Relaxed structures: I-42m Cu2CdSiTe4(001) on Fd-3m Ge(100)

2 cells of Cu2CdSiTe4(001) on 5 of Ge(100), with [110] along [01-3]; the film is strained by +3.4% and +3.4% in the plane and −4.7% along its normal. The learned potential PET-MAD placed the film on the substrate, for up to three pairs of terminations. DFT then relaxed up to 6 Å on each side of the interface, with the rest of the substrate held and the rest of the film rigid, and the same atoms of each slab alone.

The interface (8 Cd, 16 Cu, 80 Ge, 10 H, 8 Si and 32 Te atoms), relaxed in r2SCAN+rVV10:
154
Lattice="4.0008 8.0016 0 -8.0016 4.0008 0 0 0 57.6" pbc="T T F"
H -2.807 2.016 6.575
H -1.188 2.007 6.58
H -6.807 6.016 6.575
H -5.189 6.008 6.58
H -2.807 6.016 6.575
H -1.188 6.008 6.58
H 1.194 6.016 6.575
H 2.812 6.008 6.58
H -2.807 10.017 6.575
H -1.188 10.009 6.58
Ge -3.996 2.009 7.519
Ge 0.005 2.009 7.519
Ge -3.996 6.01 7.519
Ge 0.005 6.01 7.519
Ge -3.996 10.011 7.519
Ge 0.003 0.008 8.896
Ge -3.997 4.009 8.896
Ge 0.003 4.009 8.896
Ge -3.997 8.01 8.896
Ge 0.003 8.01 8.896
Ge -5.998 4.005 10.306
Ge -1.997 4.005 10.306
Ge 2.004 4.005 10.306
Ge -1.997 8.006 10.306
Ge 2.004 8.006 10.306
Ge -1.999 2.005 11.727
Ge -6 6.005 11.727
Ge -1.999 6.005 11.727
Ge 2.001 6.005 11.727
Ge -2 10.006 11.727
Ge -4.001 2 13.143
Ge 0 2 13.143
Ge -4.001 6.001 13.143
Ge 0 6.001 13.143
Ge -4.001 10.002 13.143
Ge 0 0 14.558
Ge -4.001 4.001 14.558
Ge 0 4.001 14.558
Ge -4.001 8.002 14.558
Ge 0 8.002 14.558
Ge -6.001 4.001 15.972
Ge -2 4.001 15.972
Ge 2 4.001 15.972
Ge -2 8.002 15.972
Ge 2 8.002 15.972
Ge -2 2 17.387
Ge -6.001 6.001 17.387
Ge -2 6.001 17.387
Ge 2 6.001 17.387
Ge -2 10.002 17.387
Ge -4.001 2 18.801
Ge 0 2 18.801
Ge -4.001 6.001 18.801
Ge 0 6.001 18.801
Ge -4.001 10.002 18.801
Ge 0 0 20.216
Ge -4.001 4.001 20.216
Ge 0 4.001 20.216
Ge -4.001 8.002 20.216
Ge 0 8.002 20.216
Ge -6.001 4.001 21.63
Ge -2 4.001 21.63
Ge 2 4.001 21.63
Ge -2 8.002 21.63
Ge 2 8.002 21.63
Ge -2 2 23.045
Ge -6.001 6.001 23.045
Ge -2 6.001 23.045
Ge 2 6.001 23.045
Ge -2 10.002 23.045
Ge -3.998 2.079 24.433
Ge 0.002 5.928 24.419
Ge 0.016 1.941 24.479
Ge -4.02 6.106 24.462
Ge -4.012 9.966 24.505
Ge -0.03 7.989 25.676
Ge -4.001 4.122 25.831
Ge 0.019 3.945 25.886
Ge -3.967 11.94 25.945
Ge -4.037 8.026 26.05
Ge -2.01 4.109 27.231
Ge 1.896 8.092 27.156
Ge -1.877 7.929 27.27
Ge -5.921 4.011 27.369
Ge 1.913 3.906 27.532
Ge 1.11 6.125 28.434
Ge -1.029 9.95 28.44
Ge -2.468 2.093 28.525
Ge -1.41 5.996 28.734
Ge -6.734 5.81 28.842
Cu -0.792 1.698 30.108
Cu -2.591 6.883 30.541
Te -4.685 5.573 30.923
Te 1.916 7.605 31.032
Te -1.945 9.312 31.016
Te 0.001 3.846 31.249
Si 0.041 8.601 32.531
Cd -2.291 4.805 32.562
Si -6.262 6.68 32.616
Cd -4.041 10.565 32.699
Te -3.17 2.496 34.085
Te -0.983 6.868 34.137
Te -7.033 4.784 34.173
Te -5.174 8.404 34.178
Cu -1.091 1.63 35.426
Cu -5.095 3.631 35.43
Cu 0.907 5.632 35.43
Cu -3.091 7.631 35.426
Te -0.275 3.721 36.7
Te -3.925 5.551 36.701
Te 2.077 7.551 36.701
Te -2.275 9.722 36.7
Si -2.101 4.632 38.237
Cd -6.104 6.628 38.239
Cd -0.103 8.628 38.239
Si -4.102 10.633 38.237
Te -3.009 2.801 39.77
Te -7.183 4.452 39.776
Te -1.181 6.453 39.776
Te -5.009 8.802 39.77
Cu -1.094 1.631 41.048
Cu -5.092 3.631 41.044
Cu 0.91 5.631 41.044
Cu -3.094 7.632 41.048
Te 0.076 3.551 42.319
Te -4.275 5.721 42.318
Te 1.726 7.721 42.318
Te -1.924 9.552 42.319
Cd -2.103 4.628 43.857
Si -6.102 6.633 43.855
Si -0.101 8.633 43.855
Cd -4.104 10.629 43.857
Te -3.182 2.452 45.394
Te -7.01 4.801 45.388
Te -1.008 6.802 45.388
Te -5.182 8.453 45.394
Cu -1.091 1.63 46.662
Cu -5.095 3.631 46.666
Cu 0.907 5.632 46.666
Cu -3.091 7.631 46.662
Te -0.258 3.726 47.93
Te -3.934 5.542 47.932
Te 2.067 7.543 47.932
Te -2.258 9.727 47.93
Si -2.097 4.631 49.456
Cd -6.098 6.632 49.528
Cd -0.097 8.632 49.528
Si -4.098 10.633 49.456
Te -2.825 2.768 51.032
Cu -5.1 3.622 50.989
Te -7.37 4.493 51.03
Cu 0.901 5.622 50.989
Te -1.369 6.494 51.03
Te -4.826 8.77 51.032

The strained slab of I-42m Cu2CdSiTe4(001) alone (8 Cd, 16 Cu, 8 Si and 32 Te atoms), relaxed in r2SCAN+rVV10:
64
Lattice="4.0008 8.0016 0 -8.0016 4.0008 0 0 0 33.6" pbc="T T F"
Cu -1.184 1.694 6.789
Te 0.119 3.735 6.782
Te -4.466 5.638 6.777
Te 1.534 7.639 6.779
Cu -3.184 7.695 6.786
Te -1.882 9.737 6.78
Cd -2.179 4.677 8.31
Cd -4.18 10.678 8.31
Si -6.177 6.679 8.37
Si -0.178 8.681 8.37
Te -3.253 2.509 9.911
Te -7.104 4.847 9.908
Te -1.103 6.847 9.908
Te -5.254 8.511 9.911
Cu -1.175 1.676 11.181
Cu -5.179 3.678 11.185
Cu 0.823 5.678 11.185
Cu -3.175 7.677 11.181
Te -0.359 3.767 12.456
Te -4.009 5.597 12.457
Te 1.992 7.598 12.457
Te -2.359 9.768 12.456
Si -2.185 4.678 13.992
Cd -6.188 6.674 13.994
Cd -0.187 8.675 13.994
Si -4.186 10.68 13.992
Te -3.093 2.847 15.525
Te -7.267 4.499 15.532
Te -1.266 6.499 15.532
Te -5.093 8.848 15.525
Cu -1.178 1.677 16.803
Cu -5.176 3.677 16.799
Cu 0.826 5.677 16.799
Cu -3.178 7.678 16.803
Te -0.008 3.597 18.075
Te -4.36 5.767 18.074
Te 1.642 7.767 18.074
Te -2.008 9.598 18.075
Cd -2.187 4.674 19.612
Si -6.186 6.679 19.61
Si -0.185 8.679 19.61
Cd -4.188 10.675 19.612
Te -3.266 2.498 21.15
Te -7.094 4.847 21.143
Te -1.093 6.848 21.143
Te -5.266 8.499 21.15
Cu -1.175 1.676 22.417
Cu -5.179 3.678 22.421
Cu 0.823 5.678 22.421
Cu -3.175 7.677 22.417
Te -0.342 3.772 23.686
Te -4.018 5.588 23.687
Te 1.983 7.589 23.687
Te -2.342 9.773 23.686
Si -2.181 4.677 25.211
Si -4.182 10.679 25.211
Cd -6.182 6.678 25.284
Cd -0.181 8.678 25.284
Cu -5.184 3.668 26.745
Cu 0.817 5.668 26.745
Te -2.91 2.815 26.787
Te -7.455 4.539 26.785
Te -1.453 6.54 26.785
Te -4.91 8.816 26.787
